Relaxed point defects in TiSi8N12 (Pm)

Each is one defect in a periodic cell, named by the atoms that it adds and removes. Nearby atoms may have rearranged, and its site needn't be the most stable one. Unless it was free, the lattice is the bulk crystal's, which may come from another functional.

Si in place of one N atom (N95Si65Ti8, charge -1), loosely relaxed in r2SCAN:
168
Lattice="-3.771 -5.8624 6.6595 -3.771 5.8624 6.6595 -19.2955 0 -6.7611" pbc="T T T"
Si -18.915 0.005 -4.197
Si -11.14 0.003 -3.896
Si -15.334 -1.46 -2.658
Si -15.344 1.465 -2.674
N -19.104 -2.924 -2.512
N -19.091 0.045 -2.499
N -19.087 2.884 -2.499
N -21.83 -1.45 -2.186
N -16.108 0.002 -2.2
N -11.336 0.001 -2.176
N -8.572 0.002 -2.219
N -13.752 1.465 -1.957
N -13.748 -1.466 -1.941
Ti -20.789 -2.904 -1.659
Si -5.355 0 -1.605
Ti -20.758 -0.023 -1.526
Si -12.933 0.002 -1.499
Ti -20.752 2.97 -1.522
Ti -17.713 -2.929 -1.175
Ti -17.724 0.002 -1.168
Si -9.947 0.001 -1.157
Ti -17.721 2.929 -1.168
Si -22.418 1.469 -0.852
N -9.913 -1.465 -0.213
N -9.914 1.466 -0.214
N -17.558 -4.396 -0.044
N -17.534 -1.481 -0.042
N -17.54 1.465 -0.037
N -17.534 4.413 -0.041
N -5.151 0 0.12
N -20.262 -2.934 0.226
N -12.763 -2.933 0.239
N -12.768 0 0.236
N -12.768 2.93 0.236
N -20.13 -0.04 0.292
N -20.13 2.972 0.296
Si -5.123 -1.47 1.058
Si -5.114 1.464 1.072
Si -20.312 -4.397 1.163
Si -20.281 -1.493 1.202
Si -12.738 -1.466 1.182
Si -20.254 1.465 1.175
Si -12.739 1.465 1.181
Si -20.281 4.426 1.204
Si -2.098 -1.469 1.398
Si -2.09 1.466 1.401
Si -9.752 -1.465 1.517
Si -9.751 1.465 1.516
Si -17.352 -4.397 1.654
Si -17.339 -1.471 1.655
Si -17.332 1.466 1.657
Si -17.339 4.402 1.655
N -1.237 -0.002 1.84
N -21.862 -4.396 1.965
N -8.929 -2.933 1.96
N -21.844 -1.47 1.99
N -8.927 -0.001 1.956
N -21.824 1.466 1.985
N -8.927 2.931 1.956
N -21.845 4.402 1.991
N -16.506 -2.937 2.11
N -6.54 -1.473 2.077
N -3.71 -1.481 2.064
N -16.503 -0.004 2.11
N -6.542 1.465 2.074
N -3.691 1.464 2.086
N -16.503 2.935 2.11
N -14.113 -4.397 2.243
N -11.342 -4.398 2.209
N -14.115 -1.468 2.242
N -11.343 -1.467 2.206
N -14.115 1.466 2.244
N -11.344 1.464 2.204
N -14.115 4.399 2.242
N -11.343 4.395 2.206
N -18.963 -4.396 2.265
N -18.935 -1.493 2.291
N -18.926 1.465 2.29
N -18.935 4.426 2.292
Si -22.679 -0.003 2.443
Si -22.68 2.936 2.443
Si -22.685 -2.935 2.462
Si -7.322 -2.932 2.625
Si -7.315 -0.001 2.627
Si -7.315 2.932 2.627
Si -14.911 -2.933 2.763
Si -14.908 -0.002 2.765
Si -14.909 2.933 2.765
Si -4.036 -1.465 3.769
Si -4.034 1.464 3.801
Si -11.547 -4.397 3.928
Si -11.552 -1.469 3.925
Si -11.557 1.465 3.921
Si -11.552 4.399 3.925
Si -19.104 -1.472 4.001
Si -19.103 1.465 3.996
N -22.876 -0.006 4.147
N -4.954 -0.031 4.128
N -4.951 2.962 4.13
N -4.851 -2.94 4.237
N -7.55 -2.929 4.349
N -7.58 0 4.344
N -7.58 2.933 4.343
N -12.343 -2.934 4.441
N -12.345 -0.002 4.438
N -12.345 2.933 4.438
N -19.877 -2.933 4.459
N -15.107 -2.931 4.483
N -25.597 -1.472 4.47
N -19.876 -0.001 4.451
N -15.107 0.001 4.484
N -25.566 1.47 4.475
N -19.876 2.932 4.451
N -15.107 2.932 4.485
N -9.96 -4.397 4.622
N -9.971 -1.471 4.625
N -9.979 1.465 4.622
N -9.97 4.401 4.625
N -17.519 -1.465 4.717
N -17.519 1.465 4.717
Ti -24.559 -0.019 5.001
Si -9.126 -2.932 5.054
Si -9.146 0.001 5.05
Si -9.146 2.93 5.05
Si -16.704 -2.933 5.161
Si -16.701 0 5.165
Si -16.701 2.931 5.165
Si -6.179 -0.008 5.349
Si -6.179 2.941 5.349
Si -6.153 -2.932 5.371
Si -13.719 -2.931 5.502
Ti -21.484 -0.001 5.485
Si -13.718 0 5.502
Si -13.718 2.932 5.503
N -6.085 -4.396 6.327
N -6.083 -1.463 6.319
N -6.111 1.467 6.306
N -6.084 4.396 6.318
N -13.684 -1.465 6.446
N -13.682 1.466 6.447
N -8.922 -2.933 6.78
N -8.938 0.001 6.773
N -8.938 2.927 6.773
N -24.032 0.002 6.886
N -16.534 0 6.898
Si -8.894 -1.463 7.717
Si -8.895 1.464 7.718
Si -16.51 -1.466 7.841
Si -16.508 1.465 7.844
Si -5.868 -1.462 8.058
Si -5.873 1.466 8.052
Si -13.523 -1.467 8.176
Si -13.525 1.465 8.177
N -5.008 -2.928 8.5
N -5.006 0.006 8.492
N -5.007 2.926 8.493
N -12.7 0.001 8.62
N -10.311 -1.46 8.737
N -7.481 -1.453 8.723
N -7.482 1.464 8.73
N -20.278 0.006 8.77
N -10.302 1.465 8.754
Si -11.093 0 9.284
Si -7.805 -1.466 10.429
Si -7.784 1.466 10.44
N -8.621 0.01 10.898
N -11.321 0 11.008
Si -9.924 0.003 12.031

Si in place of one N atom (N95Si65Ti8, charge +2, atomic moments summing to 0.9 μB), loosely relaxed in r2SCAN:
168
Lattice="-3.771 -5.8624 6.6595 -3.771 5.8624 6.6595 -19.2955 0 -6.7611" pbc="T T T"
Si -19.003 0.004 -4.159
Si -15.253 1.394 -2.717
Si -21.288 2.547 -2.744
Si -15.323 -1.489 -2.608
N -19.23 0.126 -2.466
N -19.117 -2.938 -2.426
N -18.71 2.929 -2.424
N -8.547 -0.015 -2.263
N -21.766 -1.228 -2.17
N -16.113 -0.007 -2.197
N -11.304 -0.045 -2.236
N -13.726 -1.497 -1.972
N -13.679 1.407 -2.03
Ti -20.8 -2.754 -1.621
Si -5.356 -0.016 -1.63
Ti -20.83 0.325 -1.572
Si -12.874 -0.043 -1.53
Ti -17.696 -2.962 -1.158
Ti -17.751 -0.025 -1.199
Si -9.918 -0.02 -1.204
Ti -19.84 3.822 -1.172
Ti -17.351 2.835 -1.106
N -9.889 -1.483 -0.251
N -9.89 1.446 -0.254
N -17.634 -4.471 -0.079
N -17.603 -1.481 -0.067
N -17.824 4.34 -0.074
N -17.603 1.357 -0.015
N -5.204 -0.023 0.104
N -12.738 -2.963 0.202
N -12.737 -0.031 0.195
N -12.754 2.897 0.181
N -20.347 -2.949 0.254
N -20.359 0.02 0.273
N -20.402 2.927 0.421
Si -5.218 1.451 1.005
Si -20.334 -4.445 1.146
Si -12.715 -1.495 1.145
Si -5.149 -1.473 1.074
Si -12.723 1.437 1.138
Si -20.337 -1.47 1.179
Si -20.363 1.446 1.284
Si -2.138 -1.48 1.437
Si -2.177 1.404 1.402
Si -20.425 4.372 1.36
Si -9.734 -1.481 1.479
Si -9.742 1.449 1.476
Si -17.351 -4.443 1.614
Si -17.345 -1.497 1.628
Si -17.422 4.361 1.648
Si -17.371 1.407 1.68
N -8.9 -2.944 1.942
N -8.908 -0.012 1.945
N -1.295 -0.005 1.867
N -8.912 2.916 1.932
N -21.887 -4.442 1.973
N -16.517 -2.976 2.048
N -21.901 -1.466 1.996
N -3.795 1.442 2.002
N -16.535 2.906 2.03
N -6.514 -1.467 2.148
N -3.737 -1.458 2.105
N -16.515 -0.045 2.103
N -21.909 1.419 2.134
N -6.525 1.46 2.147
N -21.944 4.399 2.14
N -18.974 -4.463 2.217
N -14.123 -4.437 2.171
N -11.323 -4.417 2.169
N -18.966 -1.477 2.234
N -14.115 -1.499 2.179
N -11.322 -1.487 2.168
N -14.126 1.436 2.172
N -11.33 1.447 2.166
N -14.12 4.358 2.167
N -11.33 4.373 2.162
N -18.976 1.43 2.311
N -19.004 4.396 2.329
Si -22.552 -2.963 2.535
Si -22.764 -0.04 2.543
Si -22.751 2.906 2.533
Si -7.323 -2.933 2.649
Si -7.346 2.927 2.65
Si -14.897 -2.968 2.708
Si -14.89 -0.033 2.723
Si -7.333 -0.012 2.653
Si -14.91 2.902 2.704
Si -14.904 5.819 2.7
Si -4.141 1.548 3.68
Si -3.992 -1.389 3.818
Si -11.53 -4.414 3.886
Si -19.014 -1.475 3.948
Si -11.532 -1.48 3.884
Si -11.537 1.449 3.884
Si -11.538 4.381 3.879
Si -19.08 1.436 4.029
N -4.823 -2.85 4.306
N -23.047 -0.169 4.274
N -4.794 0.085 4.333
N -4.9 2.975 4.3
N -19.664 -2.969 4.435
N -15.074 -2.96 4.428
N -12.313 -2.947 4.401
N -7.536 -2.926 4.38
N -25.503 -1.676 4.399
N -15.064 -0.013 4.442
N -12.32 -0.017 4.396
N -7.525 -0.013 4.389
N -25.555 1.659 4.41
N -15.094 2.905 4.428
N -12.325 2.916 4.395
N -7.573 2.921 4.372
N -19.858 -0.056 4.461
N -19.86 2.896 4.496
N -9.939 -4.409 4.59
N -17.451 -1.479 4.648
N -9.946 -1.47 4.592
N -9.957 1.45 4.608
N -9.95 4.386 4.584
N -17.489 1.435 4.681
Si -9.138 -2.935 5.032
Ti -24.845 0.054 5.015
Si -16.657 -2.967 5.111
Si -16.64 -0.023 5.129
Si -9.132 -0.01 5.051
Si -16.668 2.901 5.139
Si -9.158 2.921 5.054
Si -6.157 -2.895 5.398
Ti -21.479 -0.04 5.438
Si -6.151 0.029 5.429
Si -6.219 2.947 5.421
Si -13.688 -2.949 5.459
Si -13.681 -0.015 5.467
Si -13.698 2.914 5.458
N -6.039 -4.358 6.355
N -13.655 -1.483 6.409
N -6.042 -1.463 6.405
N -13.654 1.452 6.412
N -6.1 1.485 6.38
N -6.1 4.411 6.367
N -8.977 -2.929 6.768
N -8.948 -0.008 6.789
N -8.953 2.926 6.787
N -24.218 -0.111 6.883
N -16.509 -0.031 6.855
Si -8.947 -1.473 7.721
Si -8.922 1.461 7.724
Si -16.492 -1.5 7.792
Si -16.488 1.432 7.804
Si -13.511 -1.48 8.138
Si -5.938 -1.434 8.137
Si -13.507 1.455 8.141
Si -5.909 1.478 8.107
N -12.678 -0.013 8.602
N -5.07 0 8.585
N -5.041 2.929 8.551
N -20.293 -0.058 8.683
N -10.294 -1.471 8.81
N -7.536 -1.478 8.768
N -10.274 1.46 8.818
N -7.519 1.468 8.752
N -5.121 -3.003 8.883
Si -11.101 -0.002 9.302
Si -7.808 1.556 10.444
Si -7.824 -1.46 10.473
N -11.283 0.004 11.035
N -8.492 0.038 11.042
Si -9.909 0.013 12.072

Si in place of one N atom (N95Si65Ti8, charge +4, atomic moments summing to 0.9 μB), loosely relaxed in r2SCAN:
168
Lattice="-3.771 -5.8624 6.6595 -3.771 5.8624 6.6595 -19.2955 0 -6.7611" pbc="T T T"
Si -19.012 0.012 -4.123
Si -20.977 2.633 -2.8
Si -15.284 1.399 -2.697
Si -15.304 -1.487 -2.607
N -19.187 2.899 -2.481
N -19.113 -2.917 -2.398
N -19.261 0.116 -2.426
N -8.542 -0.018 -2.274
N -21.789 -1.255 -2.155
N -16.137 -0.022 -2.204
N -11.31 -0.03 -2.245
N -13.719 -1.492 -1.974
N -13.714 1.423 -2.014
Si -5.348 -0.021 -1.659
Ti -20.788 -2.759 -1.596
Ti -20.91 0.286 -1.598
Si -12.876 -0.032 -1.529
Ti -17.662 -2.967 -1.151
Ti -17.747 -0.062 -1.186
Si -9.917 -0.019 -1.214
Ti -17.546 2.78 -1.228
Ti -19.809 4.033 -0.998
N -9.878 -1.48 -0.261
N -9.877 1.446 -0.26
N -17.639 -4.459 -0.052
N -17.595 1.389 -0.054
N -17.821 4.3 -0.129
N -17.614 -1.494 -0.047
N -5.199 -0.025 0.091
N -12.728 -2.962 0.195
N -12.727 -0.026 0.191
N -12.736 2.897 0.183
N -20.387 -2.94 0.279
N -20.406 0.029 0.254
N -20.403 2.95 0.422
Si -5.137 1.457 0.923
Si -12.704 -1.494 1.135
Si -5.146 -1.48 1.071
Si -12.708 1.438 1.135
Si -20.333 -4.432 1.171
Si -20.333 -1.453 1.192
Si -20.373 1.449 1.284
Si -2.17 1.404 1.409
Si -20.434 4.39 1.417
Si -9.719 -1.48 1.462
Si -2.132 -1.481 1.454
Si -9.728 1.449 1.465
Si -17.347 -4.441 1.645
Si -17.406 4.35 1.632
Si -17.334 -1.5 1.652
Si -17.351 1.415 1.662
N -8.887 -2.944 1.932
N -8.856 0.002 1.92
N -1.291 -0.001 1.882
N -8.855 2.9 1.915
N -21.878 -4.431 2.028
N -3.778 1.463 2.033
N -16.525 2.907 2.019
N -16.514 -2.976 2.062
N -21.875 -1.457 2.07
N -3.737 -1.446 2.111
N -16.507 -0.038 2.082
N -21.909 1.434 2.144
N -18.98 -4.458 2.234
N -14.116 -4.436 2.165
N -11.314 -4.419 2.16
N -18.967 -1.473 2.238
N -14.103 -1.5 2.175
N -11.302 -1.476 2.158
N -6.495 -1.474 2.163
N -14.11 1.437 2.172
N -11.306 1.447 2.163
N -21.954 4.409 2.169
N -14.105 4.36 2.166
N -11.303 4.364 2.156
N -18.97 1.435 2.278
N -6.322 1.46 2.325
N -18.992 4.402 2.322
Si -22.587 -2.945 2.474
Si -7.321 -2.945 2.645
Si -22.755 -0.021 2.581
Si -22.756 2.911 2.56
Si -14.881 -2.968 2.71
Si -7.334 -0.056 2.692
Si -14.875 -0.032 2.718
Si -14.892 2.903 2.7
Si -7.338 2.967 2.69
Si -4.765 1.471 3.414
Si -4.018 -1.407 3.818
Si -11.532 -4.416 3.872
Si -11.538 -1.477 3.869
Si -11.535 1.451 3.878
Si -11.532 4.379 3.87
Si -19.036 -1.481 3.955
Si -19.053 1.448 4.004
N -4.822 -2.876 4.319
N -23.029 -0.115 4.323
N -4.844 0.045 4.336
N -4.85 2.919 4.322
N -19.806 -2.964 4.386
N -15.075 -2.961 4.428
N -12.312 -2.948 4.387
N -7.536 -2.926 4.375
N -25.433 -1.698 4.385
N -19.849 -0.033 4.437
N -15.07 -0.027 4.435
N -12.32 -0.014 4.385
N -7.537 -0.014 4.409
N -25.554 1.671 4.399
N -15.083 2.909 4.42
N -12.317 2.917 4.389
N -7.542 2.917 4.401
N -19.855 2.898 4.472
N -9.932 -4.412 4.579
N -9.95 -1.465 4.585
N -9.951 1.454 4.61
N -9.933 4.38 4.575
N -17.48 -1.495 4.657
N -17.479 1.437 4.668
Si -9.148 -2.93 5.002
Ti -24.869 0.095 4.995
Si -16.654 -2.967 5.119
Si -16.644 -0.029 5.127
Si -9.154 -0.009 5.058
Si -16.651 2.903 5.135
Si -9.154 2.918 5.058
Si -6.168 -2.915 5.399
Si -13.683 -2.95 5.453
Ti -21.413 -0.005 5.456
Si -13.681 -0.017 5.46
Si -6.183 0 5.468
Si -13.689 2.914 5.451
Si -6.192 2.936 5.461
N -6.06 -4.379 6.363
N -13.638 -1.486 6.403
N -6.053 -1.479 6.408
N -13.647 1.451 6.403
N -6.094 1.466 6.403
N -6.075 4.401 6.383
N -8.983 -2.922 6.752
N -16.502 -0.033 6.849
N -8.94 -0.012 6.794
N -8.941 2.925 6.792
N -24.244 -0.099 6.895
Si -8.936 -1.468 7.726
Si -8.917 1.459 7.726
Si -16.475 -1.5 7.789
Si -16.482 1.433 7.795
Si -13.489 -1.482 8.125
Si -5.937 -1.428 8.125
Si -13.502 1.453 8.129
Si -5.902 1.473 8.128
N -12.66 -0.014 8.597
N -5.058 -0.006 8.61
N -5.041 2.929 8.576
N -20.29 -0.066 8.665
N -5.11 -2.974 8.767
N -10.267 -1.469 8.831
N -7.524 -1.498 8.777
N -10.255 1.457 8.83
N -7.514 1.461 8.758
Si -11.092 0.003 9.301
Si -18.663 -0.043 9.352
Si -7.82 1.534 10.44
Si -7.778 -1.513 10.485
N -11.26 -0.005 11.035
N -8.437 -0.004 11.075
Si -9.891 -0.006 12.074

Si in place of one N atom (N95Si65Ti8, charge -2, atomic moments summing to 0.8 μB), loosely relaxed in r2SCAN:
168
Lattice="-3.771 -5.8624 6.6595 -3.771 5.8624 6.6595 -19.2955 0 -6.7611" pbc="T T T"
Si -18.901 0.003 -4.213
Si -11.147 0.004 -3.886
Si -15.345 -1.455 -2.659
Si -15.364 1.465 -2.669
N -19.091 -2.938 -2.539
N -19.068 0.032 -2.52
N -19.064 2.89 -2.518
N -21.816 -1.444 -2.245
N -16.114 -0.001 -2.192
N -11.338 0.002 -2.165
N -8.573 0.002 -2.206
N -13.751 -1.466 -1.935
N -13.758 1.466 -1.948
Ti -20.778 -2.881 -1.684
Ti -20.781 0.044 -1.576
Si -5.355 0.002 -1.605
Ti -20.774 2.897 -1.572
Si -12.942 0.003 -1.494
Ti -17.717 -2.931 -1.178
Ti -17.755 0.001 -1.156
Ti -17.75 2.932 -1.155
Si -9.952 0.002 -1.147
Si -22.49 1.472 -0.677
N -9.914 -1.464 -0.203
N -9.916 1.467 -0.204
N -17.544 -4.396 -0.042
N -17.514 -1.496 -0.037
N -17.51 1.466 -0.033
N -17.514 4.429 -0.036
N -5.161 0.004 0.118
N -20.238 -2.93 0.208
N -12.766 -2.932 0.248
N -12.771 0 0.245
N -12.771 2.93 0.245
N -20.067 -0.032 0.253
N -20.067 2.963 0.257
Si -20.302 -4.397 1.14
Si -5.129 -1.469 1.051
Si -20.224 1.465 1.137
Si -5.105 1.465 1.083
Si -20.262 -1.478 1.168
Si -12.744 -1.466 1.191
Si -12.746 1.465 1.19
Si -20.263 4.41 1.17
Si -2.104 -1.467 1.4
Si -2.09 1.466 1.403
Si -9.755 -1.464 1.527
Si -9.755 1.466 1.526
Si -17.356 -4.396 1.655
Si -17.34 -1.472 1.655
Si -17.328 1.466 1.656
Si -17.34 4.404 1.656
N -1.233 -0.004 1.823
N -21.856 -4.397 1.932
N -21.812 1.465 1.946
N -8.932 -2.931 1.966
N -21.836 -1.466 1.952
N -8.93 0 1.961
N -8.93 2.931 1.961
N -21.836 4.397 1.951
N -16.508 -2.938 2.124
N -6.547 -1.472 2.074
N -3.726 -1.477 2.052
N -16.501 -0.005 2.122
N -6.545 1.466 2.074
N -3.69 1.464 2.099
N -16.501 2.937 2.123
N -11.346 -4.398 2.216
N -11.347 -1.466 2.214
N -11.349 1.465 2.211
N -11.347 4.396 2.214
N -18.964 -4.396 2.266
N -14.112 -4.396 2.259
N -18.934 -1.493 2.29
N -14.114 -1.468 2.259
N -18.919 1.465 2.291
N -14.114 1.466 2.26
N -18.934 4.426 2.292
N -14.114 4.4 2.259
Si -22.672 -2.935 2.447
Si -22.671 -0.004 2.419
Si -22.671 2.935 2.419
Si -7.321 -2.932 2.629
Si -7.314 0 2.629
Si -7.315 2.932 2.629
Si -14.918 -2.934 2.774
Si -14.914 -0.002 2.775
Si -14.914 2.934 2.776
Si -4.033 -1.458 3.764
Si -11.55 -4.397 3.935
Si -11.554 -1.468 3.933
Si -11.559 1.466 3.928
Si -3.976 1.464 3.851
Si -11.554 4.399 3.933
Si -19.115 -1.475 3.999
Si -19.105 1.466 3.991
N -22.863 0.002 4.121
N -4.944 -0.02 4.139
N -4.941 2.95 4.141
N -4.853 -2.937 4.232
N -7.553 -2.93 4.35
N -7.581 -0.004 4.341
N -7.581 2.938 4.341
N -25.584 -1.484 4.41
N -19.883 -2.93 4.467
N -15.109 -2.931 4.495
N -12.344 -2.933 4.453
N -19.872 0.001 4.452
N -15.106 0.001 4.496
N -12.345 -0.001 4.451
N -25.563 1.468 4.493
N -19.872 2.93 4.452
N -15.106 2.934 4.497
N -12.345 2.933 4.451
N -9.963 -4.397 4.619
N -9.972 -1.472 4.625
N -9.978 1.466 4.616
N -9.971 4.403 4.624
N -17.521 -1.465 4.724
N -17.518 1.466 4.727
Ti -24.549 -0.047 4.977
Si -9.145 0.001 5.048
Si -9.145 2.93 5.048
Si -9.127 -2.933 5.055
Si -16.713 -2.934 5.165
Si -16.707 -0.001 5.17
Si -16.707 2.933 5.17
Si -6.175 -0.005 5.35
Si -6.148 -2.93 5.369
Si -6.175 2.938 5.35
Si -13.723 -2.931 5.512
Ti -21.489 0.001 5.482
Si -13.721 0.001 5.513
Si -13.721 2.933 5.513
N -6.092 -4.396 6.323
N -6.097 -1.462 6.317
N -6.179 1.467 6.308
N -6.097 4.396 6.317
N -13.685 -1.464 6.456
N -13.684 1.467 6.457
N -8.932 -2.937 6.778
N -8.954 0.002 6.77
N -8.954 2.928 6.77
N -24.009 -0.002 6.868
N -16.537 0 6.907
Si -8.9 -1.464 7.71
Si -8.892 1.465 7.719
Si -16.515 -1.467 7.851
Si -16.514 1.465 7.853
Si -5.879 1.466 8.047
Si -5.875 -1.463 8.06
Si -13.526 -1.467 8.186
Si -13.527 1.466 8.187
N -5.003 -2.926 8.483
N -5.02 0.005 8.497
N -5.021 2.928 8.498
N -12.703 0.001 8.625
N -10.318 -1.459 8.734
N -7.496 -1.456 8.711
N -10.308 1.466 8.749
N -7.488 1.464 8.736
N -20.279 0.008 8.784
Si -11.092 0.002 9.289
Si -7.802 -1.474 10.423
Si -7.773 1.466 10.453
N -8.623 0.006 10.893
N -11.323 0.002 11.009
Si -9.919 0.001 12.029
